Relaxed surfaces of TaNiB (Pmmn)

Miller indices refer to the conventional cell with roughly a = 3.3 Å, b = 17.0 Å, c = 5.8 Å. A slab's termination, or an adsorbate's site, needn't be the most stable one. Unless it was free, the lattice is the bulk crystal's, which may come from another functional.

A (102) slab (50 B, 50 Ni and 50 Ta atoms), relaxed in r2SCAN:
150
Lattice="8.8297 0 0 0 16.8616 0 0 0 24.8759" pbc="T T F"
B 4.056 9.334 7.582
B 8.36 10.933 7.57
B 8.36 14.36 7.57
B 4.056 15.959 7.582
Ni 1.685 4.215 7.706
B 8.421 4.215 7.745
Ta 6.376 9.714 7.748
Ta 1.939 10.51 7.724
Ta 1.939 14.782 7.724
Ta 6.376 15.579 7.748
Ta 4.33 4.215 7.996
Ni 0.004 8.878 8.028
Ni 0.004 16.415 8.028
Ni 4.42 11.389 8.051
Ta 6.821 12.646 8.102
Ni 4.42 13.903 8.051
Ni 2.415 0.376 8.157
Ni 6.792 3.002 8.194
Ni 6.792 5.429 8.194
Ni 2.415 8.054 8.157
Ni 0.609 12.646 8.299
B 7.206 0.867 8.408
B 7.206 7.563 8.408
B 2.738 12.646 8.444
Ta 4.852 1.14 8.456
Ta 0.473 2.084 8.473
Ta 0.473 6.347 8.473
Ta 4.852 7.291 8.456
B 2.881 2.494 8.564
B 2.881 5.937 8.564
B 5.96 4.215 9.659
B 1.536 9.291 9.65
B 5.943 10.965 9.678
B 5.943 14.327 9.678
B 1.536 16.002 9.65
Ni 8.207 4.215 9.835
Ta 3.911 9.639 9.898
Ta 8.314 10.59 9.87
Ta 8.314 14.702 9.87
Ta 3.911 15.653 9.898
Ta 1.968 4.215 10.103
Ni 6.431 8.81 10.16
Ni 1.979 11.4 10.193
Ni 1.979 13.892 10.193
Ni 6.431 16.483 10.16
Ni 8.762 0.381 10.343
Ni 4.315 2.96 10.304
Ni 4.315 5.471 10.304
Ni 8.762 8.05 10.343
Ta 4.321 12.646 10.328
Ta 2.435 1.213 10.636
Ta 6.854 2.122 10.638
Ta 6.854 6.309 10.638
Ta 2.435 7.218 10.636
Ni 6.941 12.646 10.683
B 4.807 0.85 10.82
B 0.392 2.52 10.817
B 0.392 5.911 10.817
B 4.807 7.581 10.82
B 0.287 12.646 10.753
B 3.589 4.215 11.917
Ni 5.82 4.215 11.917
B 7.895 9.286 11.853
B 3.457 10.961 11.858
B 3.457 14.332 11.858
B 7.895 16.006 11.853
Ta 1.437 9.629 12.036
Ta 5.825 10.578 12.028
Ta 5.825 14.714 12.028
Ta 1.437 15.663 12.036
Ni 1.887 2.956 12.445
Ta 8.378 4.215 12.355
Ni 1.887 5.475 12.445
Ni 3.941 8.797 12.367
Ni 8.344 11.386 12.431
Ni 8.344 13.906 12.431
Ni 3.941 16.496 12.367
Ni 6.291 0.366 12.509
Ni 6.291 8.065 12.509
Ta 1.854 12.646 12.521
Ta 8.795 1.198 12.84
Ta 4.407 2.147 12.848
Ta 4.407 6.283 12.848
Ta 8.795 7.232 12.84
B 2.337 0.855 13.023
B 6.775 2.53 13.018
B 6.775 5.901 13.018
B 2.337 7.575 13.023
Ni 4.412 12.646 12.959
B 6.643 12.646 12.959
B 1.115 4.215 14.123
B 5.425 9.281 14.056
B 1.01 10.95 14.059
B 1.01 14.342 14.059
B 5.425 16.011 14.056
Ni 3.291 4.215 14.193
Ta 7.797 9.644 14.24
Ta 3.378 10.553 14.238
Ta 3.378 14.74 14.238
Ta 7.797 15.649 14.24
Ta 5.911 4.215 14.548
Ni 1.47 8.812 14.533
Ni 1.47 16.481 14.533
Ni 5.917 11.391 14.572
Ni 5.917 13.902 14.572
Ni 3.801 0.379 14.716
Ni 8.253 2.97 14.683
Ni 8.253 5.461 14.683
Ni 3.801 8.052 14.716
Ta 8.264 12.646 14.773
Ta 6.321 1.208 14.978
Ta 1.918 2.159 15.006
Ta 1.918 6.271 15.006
Ta 6.321 7.222 14.978
Ni 2.024 12.646 15.041
B 8.696 0.86 15.226
B 4.289 2.534 15.198
B 4.289 5.896 15.198
B 8.696 7.571 15.226
B 4.272 12.646 15.217
B 7.351 10.925 16.312
B 7.351 14.368 16.312
B 7.493 4.215 16.432
Ta 5.38 9.571 16.42
Ta 0.929 10.515 16.403
Ta 0.929 14.778 16.403
Ta 5.38 15.721 16.42
B 3.026 9.298 16.468
B 3.026 15.994 16.468
Ni 0.793 4.215 16.577
Ni 7.817 8.807 16.719
Ni 3.44 11.433 16.682
Ni 3.44 13.86 16.682
Ni 7.817 16.485 16.719
Ni 1.398 0.447 16.848
Ni 5.812 2.958 16.825
Ta 3.411 4.215 16.774
Ni 5.812 5.473 16.825
Ni 1.398 7.984 16.848
Ta 5.902 12.646 16.88
Ta 3.856 1.283 17.128
Ta 3.856 7.148 17.128
B 1.81 12.646 17.131
Ta 8.293 2.079 17.152
Ta 8.293 6.351 17.152
Ni 8.547 12.646 17.17
B 6.176 0.903 17.294
B 1.872 2.502 17.306
B 1.872 5.929 17.306
B 6.176 7.528 17.294

A (010) slab (10 B, 10 Ni and 10 Ta atoms), relaxed in r2SCAN with the first 12 atoms held:
30
Lattice="3.3062 0 0 0 5.8516 0 0 0 30.4978" pbc="T T F"
Ni 2.48 5.014 12.037
B 2.48 1.39 12.505
Ta 0.827 3.11 12.873
Ta 0.827 0.157 13.811
B 2.48 4.311 14.192
Ni 2.48 2.109 14.617
B 0.827 1.386 15.881
Ta 0.827 3.773 15.881
Ni 2.48 5.774 15.881
Ni 2.48 2.109 17.145
B 2.48 4.311 17.569
Ta 0.827 0.157 17.951
Ni 0.827 5.826 7.471
Ta 2.48 2.016 7.554
B 2.48 4.284 7.642
Ni 0.827 3.7 8.7
B 0.827 1.57 9.144
Ta 2.48 5.687 9.48
Ta 2.48 2.749 10.481
B 0.827 4.467 10.827
Ni 0.827 0.838 11.269
Ta 0.827 3.117 18.91
B 2.48 1.396 19.25
Ni 2.48 5.015 19.749
Ni 0.827 0.818 20.422
B 0.827 4.519 20.944
Ta 2.48 2.727 21.327
Ta 2.48 5.774 22.291
B 0.827 1.532 22.449
Ni 0.827 3.733 22.915

A (151) slab (50 B, 50 Ni and 50 Ta atoms), relaxed in r2SCAN:
150
Lattice="6.721 0 0 1.4107 22.1688 0 0 0 24.8965" pbc="T T F"
Ni 5.362 1.213 7.65
B 6.37 15.077 7.59
Ni 7.722 16.725 7.593
B 3.398 6.217 7.745
B 0.68 8.436 7.688
B 2.334 12.772 7.672
B 5.405 21.743 7.695
Ta 5.223 7.743 7.84
Ta 1.921 10.516 7.852
Ta 4.209 14.351 7.864
Ta 2.717 18.662 7.906
Ta 0.327 3.195 8.005
Ni 2.899 4.281 8.081
Ni 5.187 5.207 8.104
Ni 5.226 19.705 8.088
Ni 3.399 21.291 8.103
Ni 6.135 10.149 8.152
Ni 4.195 11.793 8.161
Ta 6.752 12.76 8.214
Ta 0.97 6.143 8.251
Ta 2.954 1.588 8.395
Ni 2.667 8.071 8.442
Ta 5.319 17.062 8.384
Ta 7.522 21.023 8.408
B 0.702 0.903 8.483
B 4.793 3.183 8.496
Ni 1.709 14.646 8.531
B 3.045 16.426 8.527
B 7.167 18.673 8.454
B 4.059 9.708 8.562
B 3.783 19.858 9.581
B 1.628 4.308 9.71
Ni 6.202 14.896 9.663
B 5.827 6.577 9.769
B 0.733 10.997 9.781
B 4.902 13.233 9.757
Ni 5.217 21.532 9.79
Ta 3.522 5.889 10.02
Ta 7.11 8.601 10.003
Ta 2.558 12.545 10.01
Ta 1.152 16.857 9.999
Ta 5.527 1.347 10.081
Ni 3.573 3.294 10.238
Ni 3.639 17.78 10.235
Ni 1.747 19.432 10.25
Ni 1.297 2.3 10.27
Ni 4.525 8.309 10.303
Ni 2.646 9.94 10.304
Ta 6.045 4.233 10.428
Ta 5.141 10.884 10.431
Ta 3.691 15.211 10.53
Ta 5.926 19.141 10.536
Ta 2.743 21.893 10.552
B 1.39 14.564 10.73
B 5.561 16.759 10.743
B 3.215 1.255 10.76
Ni 1.031 6.195 10.823
B 2.465 7.856 10.846
Ni 6.824 12.849 10.845
B 7.186 21.192 10.765
Ni 4.562 13.039 11.825
Ni 3.686 19.756 11.812
B 6.717 2.483 11.927
B 3.271 11.34 11.943
B 2.225 18.065 11.859
B 4.176 4.699 11.955
B 5.81 9.127 11.953
Ta 1.881 4.01 12.142
Ta 5.465 6.732 12.152
Ta 0.949 10.678 12.168
Ta 6.235 15.011 12.237
Ta 5.351 21.662 12.311
Ni 6.399 0.455 12.428
Ni 2.022 15.937 12.375
Ni 6.868 17.601 12.352
Ni 1.949 1.413 12.468
Ni 2.89 6.437 12.545
Ni 1.015 8.1 12.522
Ta 4.407 2.375 12.585
Ta 3.523 9.027 12.66
Ta 2.088 13.359 12.728
Ta 4.293 17.306 12.745
Ta 7.877 20.028 12.755
B 3.948 14.91 12.944
B 5.582 19.339 12.941
B 0.812 5.973 13.038
B 6.487 12.698 12.953
B 3.041 21.554 12.97
Ni 6.072 4.282 13.085
Ni 5.196 10.998 13.072
B 5.132 0.614 14.136
B 2.572 2.845 14.131
Ni 2.934 11.188 14.051
B 7.293 16.181 14.05
Ni 2.006 17.842 14.073
B 4.197 7.279 14.153
B 1.647 9.474 14.166
Ta 0.294 2.144 14.344
Ta 3.832 4.896 14.361
Ta 6.067 8.826 14.367
Ta 4.617 13.153 14.466
Ta 3.713 19.805 14.468
Ni 1.29 4.605 14.647
Ni 7.112 14.098 14.592
Ni 5.233 15.728 14.593
Ni 1.74 21.738 14.626
Ni 6.119 6.258 14.661
Ni 6.185 20.743 14.658
Ta 2.82 0.522 14.816
Ta 1.885 7.181 14.897
Ta 7.2 11.493 14.887
Ta 2.648 15.437 14.893
Ta 6.236 18.149 14.877
Ni 4.541 2.506 15.106
B 4.856 10.805 15.139
B 2.304 13.04 15.115
B 3.931 17.46 15.128
Ni 3.556 9.142 15.233
B 1.409 19.729 15.186
B 5.975 4.179 15.315
B 5.699 14.329 16.334
B 0.924 0.966 16.413
B 2.591 5.365 16.442
B 6.713 7.611 16.37
Ni 1.328 9.392 16.365
B 4.965 20.855 16.4
Ta 5.393 0.281 16.502
Ta 2.236 3.015 16.488
Ta 4.439 6.976 16.512
Ni 7.091 15.967 16.455
Ta 2.067 17.895 16.645
Ta 3.006 11.278 16.683
Ni 5.563 12.244 16.736
Ni 3.623 13.888 16.745
Ni 6.359 2.747 16.794
Ni 4.532 4.332 16.808
Ni 4.571 18.831 16.792
Ni 6.859 19.757 16.815
Ta 2.71 20.843 16.892
Ta 7.041 5.376 16.99
Ta 5.549 9.687 17.032
Ta 1.116 13.521 17.044
Ta 4.535 16.294 17.057
Ni 2.986 0.656 17.247
B 4.353 2.295 17.202
B 7.424 11.265 17.225
B 2.357 15.601 17.208
B 6.36 17.821 17.152
Ni 2.036 7.313 17.304
B 3.388 8.961 17.307

A (021) slab (30 B, 30 Ni and 30 Ta atoms), relaxed in r2SCAN:
90
Lattice="3.3062 0 0 0 20.5251 0 0 0 29.2222" pbc="T T F"
Ni 2.48 0.239 7.598
B 2.48 3.874 7.83
Ta 0.827 2.286 8.049
Ni 0.827 7.781 8.005
B 2.48 18.703 8.216
Ni 0.827 17.427 8.358
Ta 0.827 5.261 8.609
Ta 2.48 15.391 8.566
B 2.48 13.154 8.835
Ni 0.827 11.554 8.864
B 2.48 7.033 9.019
Ta 2.48 9.498 9
Ta 0.827 19.966 9.28
B 2.48 1.259 9.487
Ni 2.48 3.401 9.821
Ni 0.827 13.798 9.839
B 0.827 15.953 10.109
Ta 2.48 17.743 10.36
Ta 0.827 7.71 10.642
B 0.827 10.128 10.59
Ni 2.48 5.701 10.775
Ta 2.48 11.946 10.819
B 0.827 4.296 10.857
Ta 0.827 1.854 11.119
Ni 2.48 20.36 11.328
Ta 2.48 14.905 11.524
B 0.827 19.032 11.561
Ni 2.48 9.486 11.736
B 0.827 13.219 12.042
Ni 2.48 3.637 12.241
Ni 0.827 16.885 12.182
B 2.48 7.309 12.369
Ni 0.827 11.063 12.66
B 2.48 1.479 12.878
Ta 0.827 5.62 12.88
Ni 0.827 0.172 13.121
Ta 2.48 18.67 13.32
B 2.48 16.263 13.489
Ta 0.827 8.595 13.554
Ni 0.827 14.82 13.617
B 2.48 10.366 13.815
Ta 2.48 12.822 13.781
Ta 0.827 2.765 14.07
B 2.48 4.534 14.29
Ni 2.48 6.753 14.523
Ni 0.827 17.109 14.699
B 0.827 19.328 14.932
Ta 2.48 0.571 15.152
Ta 0.827 11.04 15.442
B 0.827 13.496 15.407
Ni 2.48 9.042 15.606
B 0.827 7.598 15.733
Ta 2.48 15.267 15.668
Ta 0.827 5.192 15.902
Ni 2.48 3.165 16.101
B 0.827 1.857 16.344
Ta 2.48 18.242 16.342
Ni 2.48 12.799 16.562
B 0.827 16.552 16.853
Ni 2.48 6.976 17.04
Ni 0.827 20.225 16.981
B 2.48 10.643 17.18
Ni 0.827 14.376 17.486
B 2.48 4.83 17.661
Ta 0.827 8.957 17.698
Ni 0.827 3.501 17.894
Ta 2.48 1.483 18.103
Ta 0.827 11.916 18.403
Ni 0.827 18.161 18.447
B 2.48 19.566 18.365
B 2.48 13.734 18.632
Ta 2.48 16.151 18.58
Ta 0.827 6.119 18.863
B 2.48 7.909 19.113
Ni 2.48 10.064 19.383
Ni 0.827 20.46 19.401
B 0.827 2.077 19.735
Ta 2.48 3.896 19.942
Ta 0.827 14.364 20.222
B 0.827 16.828 20.203
B 0.827 10.708 20.388
Ni 2.48 12.307 20.358
Ta 2.48 18.601 20.614
Ta 0.827 8.471 20.657
Ni 2.48 6.434 20.865
B 0.827 5.159 21.006
Ta 2.48 1.05 21.173
Ni 2.48 16.08 21.217
B 0.827 19.987 21.392
Ni 0.827 3.098 21.624
